Relaxed structures: Cmce KO(110) on P42/mnm SnO2(110)

2 cells of KO(110) on 3 of SnO2(110), with [001] along [1-10]; the film is strained by +4.6% and +0.1% in the plane and −2.1% along its normal. The learned potential PET-MAD placed the film on the substrate, for up to three pairs of terminations. DFT then relaxed up to 6 Å on each side of the interface, with the rest of the substrate held and the rest of the film rigid, and the same atoms of each slab alone.

The interface (32 K, 104 O and 36 Sn atoms), relaxed in r2SCAN+rVV10:
172
Lattice="0 6.7203 0 -9.6145 0 0 0 0 51.2" pbc="T T F"
O -6.411 0 6.685
O -3.206 0 6.685
O -0.001 0 6.685
O -8.012 2.111 7.859
O -4.807 2.111 7.859
O -1.602 2.111 7.859
O -8.013 4.6 7.856
O -4.808 4.6 7.856
O -1.603 4.6 7.856
Sn -8.012 6.716 7.851
Sn -4.808 6.716 7.851
Sn -1.603 6.716 7.851
Sn -6.411 3.356 8.121
Sn -3.206 3.356 8.121
Sn -0.001 3.356 8.121
O -9.613 6.716 9.298
O -6.408 6.716 9.298
O -3.203 6.716 9.298
O -6.41 3.359 10.114
O -3.205 3.359 10.114
O -0.001 3.359 10.114
Sn -6.41 6.718 11.345
Sn -3.205 6.718 11.345
Sn 0 6.718 11.345
O -8.012 1.313 11.392
O -4.807 1.313 11.392
O -1.602 1.313 11.392
Sn -8.012 3.358 11.434
Sn -4.808 3.358 11.434
Sn -1.603 3.358 11.434
O -8.012 5.403 11.393
O -4.807 5.403 11.393
O -1.603 5.403 11.393
O -6.41 3.36 12.691
O -3.205 3.36 12.691
O 0 3.36 12.691
O -6.41 0 13.439
O -3.205 0 13.439
O 0 0 13.439
Sn -8.012 0 14.745
Sn -4.807 0 14.745
Sn -1.602 0 14.745
O -8.012 2.054 14.745
O -4.807 2.054 14.745
O -1.602 2.054 14.745
Sn -6.41 3.36 14.745
Sn -3.205 3.36 14.745
Sn 0 3.36 14.745
O -8.012 4.666 14.745
O -4.807 4.666 14.745
O -1.602 4.666 14.745
O -6.41 0 16.051
O -3.205 0 16.051
O 0 0 16.051
O -6.41 3.36 16.799
O -3.205 3.36 16.799
O 0 3.36 16.799
Sn -6.41 0 18.105
Sn -3.205 0 18.105
Sn 0 0 18.105
O -8.012 1.306 18.105
O -4.807 1.306 18.105
O -1.602 1.306 18.105
Sn -8.012 3.36 18.105
Sn -4.807 3.36 18.105
Sn -1.602 3.36 18.105
O -8.012 5.414 18.105
O -4.807 5.414 18.105
O -1.602 5.414 18.105
O -6.41 3.36 19.411
O -3.205 3.36 19.411
O 0 3.36 19.411
O -6.41 0 20.159
O -3.205 0 20.159
O 0 0 20.159
O -8.023 2.059 21.449
O -4.807 2.059 21.441
O -1.623 2.057 21.445
Sn -8.018 0.006 21.46
Sn -4.804 0.01 21.46
Sn -1.619 0.006 21.455
Sn -6.417 3.366 21.46
Sn -3.215 3.364 21.461
Sn -0.014 3.363 21.462
O -8.024 4.673 21.455
O -4.805 4.678 21.466
O -1.624 4.675 21.462
O -6.392 0.03 22.746
O -0.048 0.023 22.747
O -3.215 0.032 22.831
O -3.229 3.334 23.521
O -0.071 3.343 23.495
O -6.397 3.35 23.489
O -8.027 5.392 24.522
O -8.06 1.339 24.605
Sn -6.513 0.024 24.779
Sn -8.041 3.369 24.811
Sn -4.843 3.378 24.837
Sn -1.634 3.352 24.842
Sn -9.58 6.697 24.778
Sn -3.243 0.037 24.901
O -1.613 5.449 24.932
O -4.884 5.464 24.949
O -4.895 1.299 24.977
O -1.577 1.272 25.073
O -6.475 3.376 26.123
O -0.004 3.437 26.122
O -3.246 3.372 26.163
O -8.838 6.607 26.832
O -7.344 6.667 26.859
O -3.552 6.506 26.991
K -1.512 5.078 27.546
K -5.466 5.133 27.623
K -0.889 1.726 27.812
K -5.065 1.83 27.803
O -3.01 0.293 28.269
K -8.315 4.205 28.44
O -5.948 3.606 29.625
O -1.158 3.625 29.634
K -3.521 4.695 29.895
O -0.186 2.681 30.271
K -7.49 1.467 30.414
K -2.649 1.477 30.477
O -5.119 2.694 30.478
K -6 4.873 31.942
K -0.882 4.913 31.892
O -3.391 6.117 31.951
O -8.284 6.178 31.974
O -7.386 0.304 32.828
O -2.579 0.304 32.828
K -4.943 1.516 32.803
K -0.135 1.516 32.803
O -5.683 3.663 34.262
O -0.876 3.663 34.262
K -8.136 4.88 34.29
K -3.329 4.88 34.29
K -7.259 1.55 35.151
K -2.452 1.55 35.151
O -4.897 2.761 35.182
O -0.09 2.761 35.182
K -5.646 4.907 36.638
K -0.839 4.907 36.638
O -8.006 6.125 36.613
O -3.199 6.125 36.613
O -7.211 0.304 37.526
O -2.404 0.304 37.526
K -9.575 1.516 37.5
K -4.767 1.516 37.5
O -5.508 3.663 38.959
O -0.7 3.663 38.959
K -7.961 4.88 38.988
K -3.153 4.88 38.988
K -7.084 1.55 39.847
K -2.277 1.55 39.847
O -9.529 2.761 39.879
O -4.722 2.761 39.879
K -5.51 4.917 41.323
K -0.703 4.917 41.323
O -7.889 6.13 41.375
O -3.081 6.13 41.375
K -9.42 1.501 42.129
K -4.612 1.501 42.129
O -7.041 0.27 42.285
O -2.234 0.27 42.285
O -5.401 3.633 43.576
O -0.593 3.633 43.576
K -7.91 4.867 43.726
K -3.103 4.867 43.726
O -9.296 2.738 44.38
O -4.489 2.738 44.38
K -6.885 1.778 44.518
K -2.077 1.778 44.518

The strained slab of Cmce KO(110) alone (32 K and 32 O atoms), relaxed in r2SCAN+rVV10:
64
Lattice="0 6.7203 0 -9.6145 0 0 0 0 30.72" pbc="T T F"
K -6.211 5.206 6.723
K -1.404 5.207 6.724
O -8.618 6.157 6.903
O -3.811 6.157 6.903
K -5.197 1.546 7.571
K -0.387 1.548 7.569
O -7.683 0.323 7.687
O -2.877 0.323 7.688
O -6.045 3.692 8.984
O -1.237 3.691 8.984
K -8.476 4.911 9.136
K -3.669 4.91 9.136
K -7.582 1.614 9.942
K -2.774 1.613 9.941
O -5.206 2.832 9.897
O -0.398 2.831 9.896
K -6.011 4.967 11.391
K -1.204 4.967 11.391
O -8.412 6.199 11.432
O -3.604 6.199 11.432
O -7.552 0.354 12.298
O -2.745 0.354 12.298
K -5.108 1.565 12.273
K -0.301 1.565 12.273
O -5.849 3.713 13.731
O -1.041 3.713 13.731
K -8.302 4.93 13.76
K -3.494 4.93 13.76
K -7.425 1.6 14.62
K -2.618 1.6 14.62
O -5.063 2.811 14.652
O -0.256 2.811 14.652
K -5.812 4.957 16.108
K -1.004 4.957 16.108
O -8.172 6.175 16.083
O -3.365 6.175 16.083
O -7.377 0.354 16.995
O -2.57 0.354 16.995
K -4.933 1.565 16.97
K -0.126 1.565 16.97
O -5.673 3.713 18.428
O -0.866 3.713 18.428
K -8.126 4.93 18.457
K -3.319 4.93 18.457
K -7.25 1.6 19.317
K -2.442 1.6 19.317
O -4.888 2.811 19.349
O -0.081 2.811 19.349
K -5.676 4.967 20.792
K -0.868 4.967 20.792
O -8.055 6.18 20.845
O -3.247 6.18 20.845
K -9.585 1.551 21.599
K -4.778 1.551 21.599
O -7.207 0.32 21.755
O -2.4 0.32 21.755
O -5.566 3.683 23.046
O -0.759 3.683 23.046
K -8.076 4.917 23.195
K -3.268 4.917 23.195
O -9.462 2.788 23.849
O -4.654 2.788 23.849
K -7.05 1.828 23.987
K -2.243 1.828 23.987
